Relaxed structures from a DFT study of gaseous GeH3(OMe); name: methoxygermane

They can include metastable forms and fragments. An ion may have rearranged or come apart. Learned potentials proposed many of the starting structures.

The cation of GeH3(OMe) (1 C, 1 Ge, 6 H and 1 O atoms, charge +1, doublet), relaxed in ωB97X-D3(BJ):
9
pbc="F F F"
Ge -0.561 0.829 -1.203
H 0.042 2.22 -1.135
H -2.075 0.723 -1.177
H 0.21 -0.238 -1.963
C 0.518 -0.763 1.06
O -0.229 0.309 0.65
H 0.952 -1.357 0.256
H -0.13 -1.355 1.741
H 1.273 -0.367 1.771

The anion of GeH3(OMe) (1 C, 1 Ge, 6 H and 1 O atoms, charge -1, doublet), relaxed in ωB97X-D3(BJ):
9
pbc="F F F"
Ge 0.068 -1.342 0.332
H -1.312 -2.054 0.531
H 1.037 -2.662 0.676
H 0.324 -1.321 -1.224
C -0.003 1.493 -0.071
O -0.799 0.451 0.373
H 0.873 1.68 0.58
H 0.398 1.324 -1.091
H -0.584 2.431 -0.106
